Relaxed structures from a DFT study of Al on Ir's site at the 1/2⟨110⟩ 60° dislocation in Ir (Fm-3m)

They can include metastable forms and reference structures, such as a clean host or a free molecule. Learned potentials proposed many of the starting structures, and made any amorphous part.

The defect in the dipole's cell (AlIr629), relaxed in PBEsol with the first 426 atoms held:
630
Lattice="41.2196 0 -0.6772 1.2199 26.5685 0.7014 0 0 8.1259" pbc="T T T"
Ir 24.336 1.26 -0.314
Ir 26.027 3.374 -0.24
Ir 32.51 5.323 -0.163
Ir 27.737 5.492 -0.171
Ir 22.82 5.698 -0.175
Ir 40.429 3.069 -0.131
Ir 37.247 5.254 -0.142
Ir 34.148 7.5 -0.118
Ir 38.822 7.468 -0.115
Ir 29.502 7.641 -0.119
Ir 24.94 7.872 -0.109
Ir 20.484 8.04 -0.073
Ir 35.735 9.694 -0.085
Ir 40.367 9.702 -0.11
Ir 31.114 9.81 -0.072
Ir 26.536 10.019 -0.053
Ir 16.011 7.983 0.024
Ir 21.998 10.23 -0.01
Ir 28.119 12.183 -0.007
Ir 23.564 12.403 0.025
Ir 17.475 10.246 0.074
Ir 19.005 12.484 0.07
Ir 25.146 14.57 0.064
Ir 15.953 14.682 0.139
Ir 20.551 14.695 0.09
Ir 22.118 16.889 0.12
Ir 12.946 10.178 0.213
Ir 14.444 12.432 0.158
Ir 11.351 14.57 0.23
Ir 23.715 19.074 0.159
Ir 11.497 7.925 0.259
Ir 9.859 12.287 0.304
Ir 23.893 25.694 0.313
Ir 8.376 9.992 0.387
Ir 5.27 12.09 0.448
Ir 6.76 14.384 0.36
Ir 2.274 7.549 0.544
Ir 6.922 7.704 0.468
Ir 3.773 9.811 0.503
Ir 2.463 0.949 0.604
Ir 3.997 3.19 0.607
Ir 0.762 5.301 0.563
Ir 5.506 5.436 0.586
Ir 0.671 11.952 0.553
Ir 7.292 1.122 0.678
Ir 8.803 3.365 0.669
Ir 10.305 5.602 0.677
Ir 12.145 1.304 0.775
Ir 17.028 1.386 0.948
Ir 13.699 3.519 0.879
Ir 21.9 1.357 1.022
Ir 18.641 3.585 1.041
Ir 23.597 3.489 1.104
Ir 15.245 5.711 1.092
Ir 34.88 5.274 1.2
Ir 39.614 5.263 1.228
Ir 30.131 5.398 1.186
Ir 25.317 5.599 1.183
Ir 20.22 5.746 1.175
Ir 36.484 7.469 1.239
Ir 41.159 7.496 1.235
Ir 31.819 7.558 1.235
Ir 27.206 7.746 1.238
Ir 18.258 8.008 1.315
Ir 22.705 7.995 1.259
Ir 33.421 9.737 1.276
Ir 38.051 9.682 1.26
Ir 28.818 9.905 1.289
Ir 24.265 10.141 1.319
Ir 19.733 10.259 1.379
Ir 25.842 12.299 1.363
Ir 21.284 12.469 1.398
Ir 22.851 14.649 1.43
Ir 5.482 23.209 1.39
Ir 6.988 25.452 1.382
Ir 13.752 7.978 1.495
Ir 15.216 10.219 1.49
Ir 16.726 12.467 1.462
Ir 13.652 14.636 1.533
Ir 18.251 14.704 1.465
Ir 24.428 16.827 1.468
Ir 15.171 16.891 1.512
Ir 19.802 16.921 1.481
Ir 12.038 19.034 1.535
Ir 16.707 19.131 1.51
Ir 21.382 19.122 1.511
Ir 8.789 21.141 1.481
Ir 13.537 21.285 1.504
Ir 18.272 21.353 1.531
Ir 10.291 23.387 1.456
Ir 15.081 23.522 1.514
Ir 11.82 25.629 1.454
Ir 12.154 12.372 1.579
Ir 9.054 14.484 1.645
Ir 10.546 16.768 1.584
Ir 7.398 18.868 1.626
Ir 23.007 21.306 1.554
Ir 24.653 23.467 1.613
Ir 19.867 23.557 1.579
Ir 16.652 25.742 1.564
Ir 21.483 25.749 1.647
Ir 9.222 7.81 1.74
Ir 10.664 10.097 1.656
Ir 7.565 12.187 1.735
Ir 5.95 16.577 1.71
Ir 6.079 9.893 1.807
Ir 4.466 14.286 1.794
Ir 1.602 3.119 1.934
Ir 3.131 5.362 1.928
Ir 4.603 7.618 1.871
Ir 1.461 9.747 1.895
Ir 2.972 12.011 1.86
Ir 4.875 1.031 1.997
Ir 6.399 3.274 1.99
Ir 7.892 5.521 1.958
Ir 9.719 1.218 2.072
Ir 11.224 3.461 2.081
Ir 14.583 1.353 2.225
Ir 19.468 1.397 2.347
Ir 16.165 3.555 2.34
Ir 12.782 5.647 2.277
Ir 24.336 1.26 2.395
Ir 21.138 3.581 2.435
Ir 26.027 3.374 2.469
Ir 32.51 5.323 2.546
Ir 27.737 5.492 2.538
Ir 17.706 5.741 2.507
Ir 22.82 5.698 2.534
Ir 40.429 3.069 2.577
Ir 37.247 5.254 2.567
Ir 34.148 7.5 2.59
Ir 38.822 7.468 2.594
Ir 29.502 7.641 2.589
Ir 24.94 7.872 2.6
Ir 20.484 8.04 2.636
Ir 35.735 9.694 2.624
Ir 40.367 9.702 2.598
Ir 31.114 9.81 2.636
Ir 16.011 7.983 2.732
Ir 26.536 10.019 2.656
Ir 21.998 10.23 2.698
Ir 28.119 12.183 2.702
Ir 23.564 12.403 2.733
Ir 4.559 25.355 2.693
Ir 17.475 10.246 2.783
Ir 19.005 12.484 2.778
Ir 25.146 14.57 2.772
Ir 15.953 14.682 2.848
Ir 20.551 14.695 2.799
Ir 17.486 16.921 2.847
Ir 22.118 16.889 2.828
Ir 6.395 21.055 2.807
Ir 11.166 21.22 2.848
Ir 7.888 23.301 2.78
Ir 12.688 23.464 2.837
Ir 9.407 25.544 2.772
Ir 12.946 10.178 2.922
Ir 14.444 12.432 2.867
Ir 11.351 14.57 2.938
Ir 12.857 16.839 2.896
Ir 9.711 18.96 2.923
Ir 14.371 19.093 2.871
Ir 19.045 19.142 2.863
Ir 23.715 19.074 2.867
Ir 15.905 21.333 2.87
Ir 20.639 21.343 2.898
Ir 17.475 23.554 2.904
Ir 14.233 25.7 2.857
Ir 11.497 7.925 2.968
Ir 9.859 12.287 3.013
Ir 8.244 16.68 2.993
Ir 22.258 23.529 2.953
Ir 23.893 25.694 3.022
Ir 19.07 25.762 2.969
Ir 8.376 9.992 3.096
Ir 6.76 14.384 3.069
Ir 5.106 18.754 3.079
Ir 6.922 7.704 3.177
Ir 3.773 9.811 3.212
Ir 5.27 12.09 3.156
Ir 2.463 0.949 3.312
Ir 3.997 3.19 3.316
Ir 0.762 5.301 3.272
Ir 5.506 5.436 3.295
Ir 2.274 7.549 3.253
Ir 0.671 11.952 3.262
Ir 7.292 1.122 3.386
Ir 8.803 3.365 3.377
Ir 10.305 5.602 3.386
Ir 12.145 1.304 3.484
Ir 13.699 3.519 3.587
Ir 17.028 1.386 3.657
Ir 21.9 1.357 3.731
Ir 18.641 3.585 3.749
Ir 23.597 3.489 3.813
Ir 15.245 5.711 3.801
Ir 34.88 5.274 3.908
Ir 39.614 5.263 3.937
Ir 30.131 5.398 3.894
Ir 25.317 5.599 3.892
Ir 20.22 5.746 3.883
Ir 36.484 7.469 3.947
Ir 41.159 7.496 3.944
Ir 31.819 7.558 3.943
Ir 27.206 7.746 3.947
Ir 18.258 8.008 4.023
Ir 22.705 7.995 3.968
Ir 33.421 9.737 3.985
Ir 38.051 9.682 3.968
Ir 28.818 9.905 3.998
Ir 24.265 10.141 4.028
Ir 19.733 10.259 4.088
Ir 25.842 12.299 4.071
Ir 21.284 12.469 4.106
Ir 22.851 14.649 4.139
Ir 5.482 23.209 4.098
Ir 6.988 25.452 4.091
Ir 13.752 7.978 4.203
Ir 15.216 10.219 4.199
Ir 16.726 12.467 4.17
Ir 13.652 14.636 4.241
Ir 18.251 14.704 4.174
Ir 24.428 16.827 4.177
Ir 15.171 16.891 4.221
Ir 19.802 16.921 4.19
Ir 12.038 19.034 4.244
Ir 16.707 19.132 4.218
Ir 21.382 19.122 4.219
Ir 8.789 21.141 4.19
Ir 13.537 21.285 4.213
Ir 18.272 21.353 4.239
Ir 10.291 23.387 4.164
Ir 15.081 23.522 4.222
Ir 11.82 25.629 4.163
Ir 12.154 12.372 4.288
Ir 10.546 16.768 4.292
Ir 7.398 18.868 4.335
Ir 23.007 21.306 4.263
Ir 24.653 23.467 4.322
Ir 19.867 23.557 4.287
Ir 16.652 25.742 4.273
Ir 9.222 7.81 4.449
Ir 10.664 10.097 4.365
Ir 7.565 12.187 4.444
Ir 9.054 14.484 4.353
Ir 5.95 16.577 4.419
Ir 21.483 25.749 4.355
Ir 6.079 9.893 4.516
Ir 4.466 14.286 4.503
Ir 1.602 3.119 4.642
Ir 3.131 5.362 4.637
Ir 4.603 7.618 4.579
Ir 1.461 9.747 4.604
Ir 2.972 12.011 4.569
Ir 4.875 1.031 4.705
Ir 6.399 3.274 4.699
Ir 7.892 5.521 4.667
Ir 9.719 1.218 4.78
Ir 11.224 3.461 4.79
Ir 14.583 1.353 4.933
Ir 16.165 3.555 5.048
Ir 12.782 5.647 4.985
Ir 24.336 1.26 5.103
Ir 19.468 1.397 5.056
Ir 21.138 3.581 5.144
Ir 26.027 3.374 5.178
Ir 27.737 5.492 5.246
Ir 17.706 5.741 5.216
Ir 22.82 5.698 5.243
Ir 40.429 3.069 5.286
Ir 32.51 5.323 5.254
Ir 37.247 5.254 5.275
Ir 34.148 7.5 5.299
Ir 38.822 7.468 5.302
Ir 29.502 7.641 5.298
Ir 24.94 7.872 5.308
Ir 20.484 8.04 5.344
Ir 35.735 9.694 5.333
Ir 40.367 9.702 5.307
Ir 31.114 9.81 5.345
Ir 16.011 7.983 5.441
Ir 26.536 10.019 5.365
Ir 21.998 10.23 5.407
Ir 28.119 12.183 5.411
Ir 23.564 12.403 5.442
Ir 4.559 25.355 5.402
Ir 17.475 10.246 5.492
Ir 19.005 12.484 5.487
Ir 25.146 14.57 5.481
Ir 20.551 14.695 5.508
Ir 22.118 16.889 5.537
Ir 6.395 21.055 5.516
Ir 7.888 23.301 5.489
Ir 12.688 23.464 5.546
Ir 9.407 25.544 5.481
Ir 12.946 10.178 5.63
Ir 14.444 12.432 5.576
Ir 11.351 14.57 5.647
Ir 15.953 14.682 5.556
Ir 12.857 16.839 5.605
Ir 17.486 16.921 5.556
Ir 9.711 18.96 5.631
Ir 14.371 19.093 5.58
Ir 19.045 19.142 5.572
Ir 23.715 19.074 5.576
Ir 11.166 21.22 5.557
Ir 15.905 21.333 5.579
Ir 20.639 21.343 5.607
Ir 17.475 23.554 5.613
Ir 14.233 25.7 5.565
Ir 11.497 7.925 5.676
Ir 9.859 12.287 5.722
Ir 8.244 16.68 5.702
Ir 22.258 23.529 5.662
Ir 23.893 25.694 5.73
Ir 19.07 25.762 5.678
Ir 8.376 9.992 5.804
Ir 6.76 14.384 5.778
Ir 5.106 18.754 5.788
Ir 6.922 7.704 5.885
Ir 3.773 9.811 5.921
Ir 5.27 12.09 5.865
Ir 2.463 0.949 6.021
Ir 3.997 3.19 6.024
Ir 0.762 5.301 5.981
Ir 5.506 5.436 6.003
Ir 2.274 7.549 5.961
Ir 0.671 11.952 5.971
Ir 7.292 1.122 6.095
Ir 8.803 3.365 6.086
Ir 10.305 5.602 6.094
Ir 12.145 1.304 6.192
Ir 13.699 3.519 6.296
Ir 17.028 1.386 6.366
Ir 21.9 1.357 6.439
Ir 23.597 3.489 6.521
Ir 18.641 3.585 6.458
Ir 15.245 5.711 6.509
Ir 34.88 5.274 6.617
Ir 39.614 5.263 6.645
Ir 30.131 5.398 6.603
Ir 25.317 5.599 6.6
Ir 20.22 5.746 6.592
Ir 36.484 7.469 6.656
Ir 41.159 7.496 6.652
Ir 31.819 7.558 6.652
Ir 27.206 7.746 6.655
Ir 18.258 8.008 6.732
Ir 22.705 7.995 6.677
Ir 33.421 9.737 6.694
Ir 38.051 9.682 6.677
Ir 28.818 9.905 6.707
Ir 24.265 10.141 6.737
Ir 19.733 10.259 6.796
Ir 25.842 12.299 6.78
Ir 21.284 12.469 6.815
Ir 22.851 14.649 6.848
Ir 5.482 23.209 6.807
Ir 6.988 25.452 6.799
Ir 13.752 7.978 6.912
Ir 15.216 10.219 6.908
Ir 16.726 12.467 6.879
Ir 18.251 14.704 6.882
Ir 24.428 16.827 6.886
Ir 15.171 16.891 6.929
Ir 19.802 16.921 6.899
Ir 16.707 19.132 6.927
Ir 21.382 19.122 6.928
Ir 8.789 21.141 6.899
Ir 13.537 21.285 6.922
Ir 18.272 21.353 6.948
Ir 10.291 23.387 6.873
Ir 15.081 23.522 6.931
Ir 11.82 25.629 6.871
Ir 12.154 12.372 6.997
Ir 13.652 14.636 6.95
Ir 10.546 16.768 7.001
Ir 7.398 18.868 7.043
Ir 12.038 19.034 6.952
Ir 23.007 21.306 6.971
Ir 24.653 23.467 7.03
Ir 19.867 23.557 6.996
Ir 16.652 25.742 6.982
Ir 10.664 10.097 7.074
Ir 9.054 14.484 7.062
Ir 5.95 16.577 7.128
Ir 21.483 25.749 7.064
Ir 9.222 7.81 7.158
Ir 6.079 9.893 7.224
Ir 7.565 12.187 7.153
Ir 4.466 14.286 7.211
Ir 3.131 5.362 7.346
Ir 4.603 7.618 7.288
Ir 1.461 9.747 7.313
Ir 2.972 12.011 7.277
Ir 4.875 1.031 7.414
Ir 1.602 3.119 7.351
Ir 6.399 3.274 7.407
Ir 7.892 5.521 7.376
Ir 9.719 1.218 7.489
Ir 11.224 3.461 7.498
Ir 14.583 1.353 7.642
Ir 12.782 5.647 7.694
Ir 19.468 1.397 7.765
Ir 16.165 3.555 7.757
Ir 21.138 3.581 7.852
Ir 17.706 5.741 7.925
Ir 4.559 25.355 8.11
Ir 6.395 21.055 8.225
Ir 7.888 23.301 8.198
Ir 9.407 25.544 8.19
Ir 12.857 16.839 8.313
Ir 17.486 16.921 8.265
Ir 9.711 18.96 8.34
Ir 14.371 19.093 8.289
Ir 19.045 19.142 8.28
Ir 11.166 21.22 8.266
Ir 15.905 21.333 8.287
Ir 20.639 21.343 8.316
Ir 12.688 23.464 8.254
Ir 17.475 23.554 8.321
Ir 14.233 25.7 8.274
Ir 8.244 16.68 8.411
Ir 22.258 23.529 8.371
Ir 19.07 25.762 8.387
Ir 5.106 18.754 8.497
Ir 34.02 0.865 -0.257
Ir 29.193 1.038 -0.29
Ir 38.845 0.851 -0.187
Ir 35.643 3.056 -0.19
Ir 30.857 3.166 -0.221
Ir 37.291 11.902 -0.064
Ir 38.822 14.134 -0.056
Ir 40.336 16.378 -0.078
Ir 41.802 18.626 -0.06
Ir 32.692 11.984 -0.033
Ir 34.265 14.159 0.001
Ir 29.708 14.352 0.036
Ir 35.82 16.366 0.027
Ir 31.284 16.511 0.079
Ir 26.728 16.741 0.107
Ir 37.305 18.614 0.093
Ir 32.866 18.657 0.137
Ir 28.34 18.902 0.156
Al 35.25 20.864 0.207
Ir 30.165 21.052 0.211
Ir 25.381 21.24 0.206
Ir 40.251 20.883 0.278
Ir 36.85 23.008 0.348
Ir 31.919 23.151 0.285
Ir 27.055 23.38 0.27
Ir 28.732 25.499 0.339
Ir 3.664 16.476 0.444
Ir 38.493 25.228 0.439
Ir 33.602 25.267 0.37
Ir 2.171 14.21 0.515
Ir 41.789 23.073 0.479
Ir 36.428 0.844 1.126
Ir 31.612 0.938 1.079
Ir 26.766 1.151 1.053
Ir 33.253 3.095 1.146
Ir 28.449 3.264 1.123
Ir 38.034 3.048 1.189
Ir 34.992 11.924 1.307
Ir 39.589 11.915 1.265
Ir 30.4 12.073 1.334
Ir 36.545 14.124 1.33
Ir 41.102 14.161 1.253
Ir 38.076 16.361 1.335
Ir 3.973 20.987 1.341
Ir 2.134 25.281 1.274
Ir 31.984 14.237 1.373
Ir 27.43 14.465 1.405
Ir 33.554 16.4 1.408
Ir 39.545 18.618 1.394
Ir 29.013 16.631 1.45
Ir 35.079 18.593 1.457
Ir 30.62 18.791 1.505
Ir 26.036 19 1.513
Ir 32.572 20.924 1.574
Ir 37.826 20.864 1.604
Ir 27.762 21.152 1.563
Ir 29.471 23.275 1.63
Ir 34.331 23.034 1.675
Ir 36.029 25.208 1.749
Ir 31.165 25.381 1.706
Ir 26.309 25.605 1.682
Ir 2.838 18.653 1.848
Ir 39.334 23.046 1.753
Ir 0.053 0.891 1.907
Ir 1.384 16.409 1.882
Ir 40.92 25.246 1.856
Ir 29.19 1.04 2.417
Ir 1.5 20.937 2.441
Ir 34.023 0.869 2.451
Ir 38.852 0.856 2.524
Ir 35.643 3.056 2.518
Ir 30.858 3.163 2.49
Ir 37.292 11.902 2.645
Ir 40.337 16.379 2.631
Ir 41.804 18.622 2.646
Ir 32.692 11.982 2.675
Ir 38.822 14.135 2.654
Ir 34.263 14.154 2.708
Ir 29.708 14.352 2.744
Ir 35.821 16.343 2.73
Ir 3.052 23.12 2.668
Ir 31.287 16.511 2.787
Ir 26.726 16.739 2.815
Ir 32.862 18.644 2.845
Ir 37.297 18.598 2.798
Ir 28.338 18.9 2.864
Ir 35.276 20.863 2.877
Ir 30.142 21.05 2.928
Ir 25.377 21.24 2.916
Ir 40.28 20.887 2.994
Ir 36.842 23.009 3.047
Ir 31.898 23.149 3
Ir 27.053 23.381 2.978
Ir 28.733 25.499 3.047
Ir 38.471 25.214 3.143
Ir 33.595 25.273 3.087
Ir 2.171 14.21 3.223
Ir 3.663 16.477 3.153
Ir 41.799 23.082 3.187
Ir 36.432 0.843 3.833
Ir 31.619 0.921 3.789
Ir 26.765 1.151 3.761
Ir 28.448 3.263 3.832
Ir 38.034 3.048 3.898
Ir 33.251 3.095 3.855
Ir 34.992 11.925 4.016
Ir 39.59 11.916 3.973
Ir 30.4 12.073 4.043
Ir 36.542 14.138 4.041
Ir 41.103 14.16 3.961
Ir 38.08 16.364 4.042
Ir 2.137 25.283 3.982
Ir 31.984 14.238 4.082
Ir 27.43 14.466 4.113
Ir 33.556 16.398 4.117
Ir 39.547 18.621 4.102
Ir 3.971 20.985 4.052
Ir 29.013 16.63 4.158
Ir 35.08 18.578 4.176
Ir 30.616 18.788 4.213
Ir 26.035 19 4.222
Ir 32.634 20.93 4.277
Ir 37.803 20.864 4.298
Ir 27.766 21.153 4.273
Ir 29.465 23.278 4.34
Ir 34.358 23.016 4.38
Ir 31.154 25.384 4.414
Ir 26.309 25.605 4.391
Ir 39.333 23.045 4.461
Ir 36.032 25.21 4.459
Ir 0.052 0.89 4.615
Ir 1.384 16.408 4.592
Ir 2.839 18.652 4.557
Ir 40.917 25.245 4.563
Ir 29.191 1.04 5.129
Ir 1.481 20.937 5.146
Ir 34.024 0.868 5.163
Ir 38.851 0.857 5.231
Ir 35.643 3.056 5.227
Ir 30.856 3.166 5.194
Ir 40.337 16.378 5.34
Ir 37.291 11.906 5.35
Ir 32.692 11.982 5.384
Ir 38.822 14.136 5.362
Ir 34.263 14.153 5.42
Ir 35.822 16.346 5.438
Ir 41.806 18.618 5.354
Ir 3.051 23.118 5.375
Ir 29.708 14.351 5.453
Ir 31.286 16.51 5.497
Ir 26.726 16.74 5.524
Ir 37.295 18.602 5.511
Ir 32.86 18.644 5.552
Ir 28.338 18.9 5.573
Ir 30.144 21.05 5.619
Ir 25.378 21.24 5.622
Ir 35.286 20.858 5.679
Ir 40.278 20.884 5.696
Ir 31.903 23.15 5.7
Ir 27.052 23.381 5.687
Ir 36.839 23.013 5.775
Ir 33.595 25.273 5.788
Ir 28.733 25.498 5.756
Ir 2.171 14.211 5.932
Ir 3.664 16.476 5.861
Ir 41.796 23.08 5.898
Ir 38.471 25.216 5.854
Ir 36.429 0.843 6.541
Ir 31.611 0.939 6.497
Ir 26.766 1.151 6.47
Ir 28.449 3.264 6.54
Ir 38.035 3.048 6.607
Ir 33.253 3.095 6.563
Ir 34.992 11.924 6.725
Ir 39.589 11.915 6.682
Ir 41.102 14.161 6.67
Ir 2.137 25.283 6.691
Ir 30.4 12.072 6.75
Ir 36.544 14.124 6.75
Ir 31.982 14.235 6.792
Ir 27.43 14.465 6.822
Ir 33.553 16.394 6.828
Ir 38.076 16.364 6.752
Ir 39.547 18.622 6.809
Ir 3.975 20.986 6.759
Ir 29.012 16.632 6.866
Ir 35.074 18.554 6.878
Ir 30.62 18.794 6.922
Ir 26.036 19 6.93
Ir 32.561 20.921 6.978
Ir 37.812 20.863 6.995
Ir 27.762 21.152 6.982
Ir 29.47 23.276 7.049
Ir 34.36 23.008 7.103
Ir 31.165 25.381 7.122
Ir 26.31 25.605 7.1
Ir 39.329 23.045 7.169
Ir 36.028 25.206 7.171
Ir 0.053 0.89 7.324
Ir 1.384 16.409 7.301
Ir 2.838 18.653 7.266
Ir 40.921 25.244 7.27
Ir 1.496 20.937 7.855
Ir 3.048 23.119 8.083
